Relaxed surfaces of Ba3Mn2Cu4As2Te4 (I4/mmm)

Miller indices refer to the conventional cell with roughly a = 4.2 Å, c = 41.5 Å. A slab's termination, or an adsorbate's site, needn't be the most stable one. Unless it was free, the lattice is the bulk crystal's, which may come from another functional.

A (001) slab (4 As, 6 Ba, 8 Cu, 4 Mn and 8 Te atoms), relaxed in r2SCAN+rVV10:
30
Lattice="5.9585 0 0 0 5.9585 0 0 0 36.5503" pbc="T T F"
Ba 0 0 8.593
Te 2.979 0 9.855
Te 0 2.979 9.855
Cu 1.608 1.608 11.415
Cu 4.35 1.608 11.415
Cu 1.608 4.35 11.415
Cu 4.351 4.351 11.415
Te 0 0 12.888
Te 2.979 2.979 13.146
Ba 2.979 0 14.958
Ba 0 2.979 14.953
As 0 0 16.814
As 2.979 2.979 16.845
Mn 1.483 1.49 18.275
Mn 4.475 1.49 18.275
Mn 1.483 4.469 18.275
Mn 4.475 4.469 18.275
As 2.979 0 19.705
As 0 2.979 19.736
Ba 0 0 21.597
Ba 2.979 2.979 21.593
Te 2.979 0 23.405
Te 0 2.979 23.662
Cu 1.608 1.371 25.136
Cu 4.35 1.371 25.135
Cu 1.608 4.587 25.135
Cu 4.351 4.587 25.136
Te 0 0 26.695
Te 2.979 2.979 26.695
Ba 0 2.979 27.957

A (001) slab (2 As, 3 Ba, 4 Cu, 2 Mn and 4 Te atoms, net moment 0.7 μB), relaxed in r2SCAN+rVV10 with the first 7 atoms held:
15
Lattice="4.2133 0 0 0 4.2133 0 0 0 34.6807" pbc="T T F"
Ba 0 0 12.659
Te 2.107 2.107 14.591
Cu 2.107 0 16.184
Cu 0 2.107 16.184
Te 0 0 17.777
Ba 2.107 2.107 19.72
Te 0 0 21.663
As 0 0 8.206
Mn 2.107 0 9.443
Mn 0 2.107 9.443
As 2.107 2.107 10.865
Cu 2.107 0 23.232
Cu 0 2.107 23.231
Te 2.107 2.107 24.842
Ba 0 0 26.457

A (109) slab (8 As, 12 Ba, 16 Cu, 8 Mn and 16 Te atoms), relaxed in r2SCAN+rVV10 with the first 30 atoms held:
60
Lattice="4.2133 0 0 -2.1067 28.1079 0 0 0 26.7914" pbc="T T F"
Cu 0 26.606 11.01
Cu 0 7.982 11.115
Mn 2.107 17.294 11.063
Te 0 24.009 11.491
Te 0 5.385 11.596
As 2.107 14.806 11.644
Ba 2.107 21.161 11.743
Ba 2.107 2.529 11.841
Ba 0 12.005 11.938
As 0 18.36 12.037
Te 2.107 27.782 12.085
Te 2.107 9.158 12.19
Mn 0 15.873 12.618
Cu 2.107 25.185 12.566
Cu 2.107 6.561 12.671
Cu 0 23.764 14.121
Cu 0 5.14 14.226
Mn 2.107 14.452 14.173
Te 0 21.167 14.602
Te 0 2.543 14.706
As 2.107 11.964 14.754
Ba 2.107 18.319 14.854
Ba 0 9.163 15.048
Ba 0 27.795 14.951
As 0 15.518 15.148
Te 2.107 24.94 15.196
Te 2.107 6.316 15.3
Mn 0 13.031 15.729
Cu 2.107 22.343 15.676
Cu 2.107 3.719 15.781
Mn 2.107 20 8.197
Te 0 26.716 8.263
Te 0 8.125 8.359
As 2.107 17.504 8.532
Cu 2.107 1.114 8.675
Te 0 2.532 8.825
Cu 0 10.621 8.762
As 0 21.174 8.829
Ba 2.107 24.072 8.807
Ba 2.107 5.521 8.913
Te 2.107 12.019 8.909
Ba 0 14.941 8.978
Cu 2.107 27.829 9.439
Cu 2.107 9.23 9.549
Mn 0 18.645 9.463
Cu 0 21.094 17.243
Mn 2.107 11.679 17.329
Cu 0 2.495 17.353
Ba 2.107 15.383 17.813
Te 0 18.306 17.883
Ba 0 24.804 17.879
Ba 0 6.253 17.985
As 2.107 9.151 17.962
Cu 2.107 19.705 18.029
Te 2.107 27.793 17.967
Cu 2.107 1.104 18.116
As 0 12.821 18.26
Te 2.107 22.201 18.432
Te 2.107 3.609 18.529
Mn 0 10.325 18.595

A (107) slab (8 As, 12 Ba, 16 Cu, 8 Mn and 16 Te atoms), relaxed in r2SCAN+rVV10 with the first 22 atoms held:
60
Lattice="4.2133 0 0 -2.1067 25.4566 0 0 0 29.494" pbc="T T F"
Te 0 20.938 12.438
Te 2.107 24.756 12.566
Cu 2.107 14.032 12.699
Ba 2.107 18.134 13.03
Cu 2.107 22.237 13.361
Te 2.107 11.513 13.493
Te 0 15.33 13.622
Mn 0 4.796 13.888
Ba 0 8.718 14.091
Cu 0 12.811 14.416
As 2.107 5.973 14.725
As 0 2.398 14.769
Cu 0 21.017 15.078
Ba 0 25.11 15.403
Mn 2.107 3.576 15.606
Te 0 18.498 15.872
Te 2.107 22.315 16.001
Cu 2.107 11.591 16.133
Ba 2.107 15.694 16.464
Cu 2.107 19.796 16.795
Te 2.107 9.072 16.928
Te 0 12.89 17.056
As 0 6.943 7.955
Ba 2.107 4.478 8.667
Te 0 23.163 8.735
Mn 2.107 7.954 8.753
Te 0 1.623 9.017
Cu 2.107 0.21 9.092
Ba 2.107 20.683 9.763
Te 2.107 13.828 9.949
Cu 2.107 24.387 9.921
Cu 2.107 16.355 10.049
Te 0 17.763 10.018
Mn 0 7.227 10.462
Ba 0 11.311 10.815
Cu 0 15.075 10.988
As 2.107 8.464 11.243
Cu 0 23.578 11.336
As 0 4.827 11.375
Ba 2.107 2.112 11.979
Mn 2.107 6.048 12.175
Mn 0 2.323 17.319
Ba 0 6.259 17.516
As 2.107 3.545 18.119
Cu 0 10.25 18.158
As 2.107 25.364 18.251
Cu 0 18.752 18.506
Ba 0 22.517 18.679
Mn 2.107 1.144 19.032
Cu 2.107 17.472 19.446
Te 0 16.064 19.476
Te 2.107 19.999 19.544
Cu 2.107 9.441 19.573
Ba 2.107 13.145 19.732
Cu 0 8.161 20.403
Te 2.107 6.748 20.476
Mn 0 0.417 20.742
Ba 0 3.894 20.828
Te 0 10.665 20.759
As 2.107 1.429 21.538

A (105) slab (6 As, 9 Ba, 12 Cu, 6 Mn and 12 Te atoms), relaxed in r2SCAN+rVV10 with the first 18 atoms held:
45
Lattice="4.2133 0 0 -2.1067 23.2707 0 0 0 27.7847" pbc="T T F"
Mn 0 4.484 11.717
Te 0 18.328 11.657
As 2.107 5.772 12.371
Cu 2.107 19.749 12.378
Ba 2.107 15.642 12.656
As 0 2.242 12.941
Cu 2.107 11.535 12.934
Mn 2.107 3.53 13.595
Te 0 12.956 13.655
Ba 0 22.892 13.974
Te 2.107 9.162 14.092
Cu 0 18.795 14.257
Cu 0 10.582 14.812
Te 2.107 20.215 14.978
Ba 0 6.485 15.095
Te 0 16.421 15.414
Mn 0 2.576 15.474
As 2.107 3.865 16.128
Te 0 20.094 7.724
Cu 2.107 20.853 8.941
Ba 2.107 17.625 8.973
As 0 3.951 9.258
Te 0 14.806 9.754
Mn 2.107 5.04 9.944
Cu 2.107 13.419 9.982
Ba 2.107 1.585 10.243
Te 2.107 10.905 10.258
Cu 0 20.608 10.344
Cu 0 12.292 11.082
Te 2.107 22.147 11.153
Ba 0 8.528 11.477
Ba 2.107 13.572 16.303
Cu 2.107 17.928 16.264
As 0 0.315 16.737
Cu 2.107 9.842 16.65
Mn 2.107 1.628 17.35
Te 0 11.215 17.501
Cu 0 17.678 17.657
Ba 0 20.922 17.658
Cu 0 8.711 17.758
Te 2.107 7.344 17.987
Ba 0 4.582 18.742
Te 2.107 18.426 18.88
Mn 0 1.13 19.14
As 2.107 2.236 19.794
